Relaxed surfaces of RhBe (Pm-3m)

Miller indices refer to the conventional cell with roughly a = 2.7 Å. A slab's termination, or an adsorbate's site, needn't be the most stable one. Unless it was free, the lattice is the bulk crystal's, which may come from another functional.

A (110) slab (8 Be and 8 Rh atoms), relaxed in r2SCAN:
16
Lattice="2.7643 0 0 0 3.9093 0 0 0 28.0226" pbc="T T F"
Rh 0 0 7.157
Be 1.382 1.955 7.322
Be 1.382 0 9.079
Rh 0 1.955 9.145
Rh 0 0 11.061
Be 1.382 1.955 11.114
Be 1.382 0 13.013
Rh 0 1.955 13.039
Rh 0 0 14.984
Be 1.382 1.955 15.01
Be 1.382 0 16.908
Rh 0 1.955 16.962
Rh 0 0 18.878
Be 1.382 1.955 18.944
Be 1.382 0 20.701
Rh 0 1.955 20.865

A (100) slab (6 Be and 6 Rh atoms), relaxed in r2SCAN with the first 4 atoms held:
12
Lattice="2.7643 0 0 0 2.7643 0 0 0 29.5436" pbc="T T F"
Be 1.382 1.382 12.699
Rh 0 0 14.081
Be 1.382 1.382 15.463
Rh 0 0 16.845
Be 1.382 1.382 7.46
Rh 0 0 8.538
Be 1.382 1.382 9.973
Rh 0 0 11.33
Be 1.382 1.382 18.205
Rh 0 0 19.599
Be 1.382 1.382 20.961
Rh 0 0 22.287

A (210) slab (26 Be and 26 Rh atoms), relaxed in r2SCAN:
52
Lattice="2.7643 0 0 0 12.3623 0 0 0 30.411" pbc="T T F"
Rh 0 0.124 7.298
Be 1.382 1.843 7.978
Be 1.382 8.321 8.085
Rh 0 3.74 8.416
Rh 0 10.054 8.365
Be 1.382 5.552 9.144
Be 1.382 11.915 9.091
Rh 0 7.392 9.548
Rh 0 1.322 9.741
Be 1.382 9.307 10.184
Be 1.382 3.172 10.274
Rh 0 4.97 10.902
Rh 0 11.161 10.871
Be 1.382 6.809 11.497
Be 1.382 0.622 11.565
Rh 0 8.665 12.048
Rh 0 2.494 12.154
Be 1.382 10.514 12.708
Be 1.382 4.337 12.776
Rh 0 6.183 13.338
Rh 0 0.001 13.367
Be 1.382 8.046 13.916
Be 1.382 1.847 14.006
Rh 0 9.879 14.549
Rh 0 3.711 14.622
Be 1.382 5.563 15.206
Be 1.382 11.744 15.206
Rh 0 7.415 15.789
Rh 0 1.247 15.862
Be 1.382 9.279 16.405
Be 1.382 3.08 16.495
Rh 0 11.125 17.044
Rh 0 4.943 17.073
Be 1.382 6.789 17.635
Be 1.382 0.612 17.703
Rh 0 8.632 18.257
Rh 0 2.462 18.363
Be 1.382 10.504 18.846
Be 1.382 4.317 18.914
Rh 0 6.156 19.509
Rh 0 12.327 19.54
Be 1.382 7.954 20.137
Be 1.382 1.819 20.227
Rh 0 9.804 20.67
Rh 0 3.734 20.863
Be 1.382 5.574 21.267
Be 1.382 11.574 21.32
Rh 0 1.072 22.046
Rh 0 7.387 21.995
Be 1.382 2.805 22.326
Be 1.382 9.283 22.433
Rh 0 11.002 23.113

A (310) slab (15 Be and 15 Rh atoms), relaxed in r2SCAN:
30
Lattice="2.7643 0 0 0 8.7415 0 0 0 26.5781" pbc="T T F"
Rh 0 0.056 7.296
Be 1.382 4.574 7.508
Rh 0 6.26 8.023
Be 1.382 1.707 8.172
Rh 0 3.476 8.839
Be 1.382 7.999 9.009
Be 1.382 5.271 9.733
Rh 0 0.934 9.873
Be 1.382 2.653 10.714
Rh 0 7.005 10.67
Rh 0 4.387 11.506
Be 1.382 0.007 11.582
Be 1.382 6.128 12.408
Rh 0 1.767 12.452
Be 1.382 3.497 13.289
Rh 0 7.867 13.289
Rh 0 5.227 14.126
Be 1.382 0.865 14.171
Be 1.382 6.987 14.996
Rh 0 2.606 15.072
Be 1.382 4.34 15.864
Rh 0 8.73 15.908
Rh 0 6.06 16.705
Be 1.382 1.723 16.845
Be 1.382 7.736 17.569
Rh 0 3.517 17.739
Be 1.382 5.286 18.406
Rh 0 0.733 18.555
Be 1.382 2.419 19.07
Rh 0 6.937 19.282
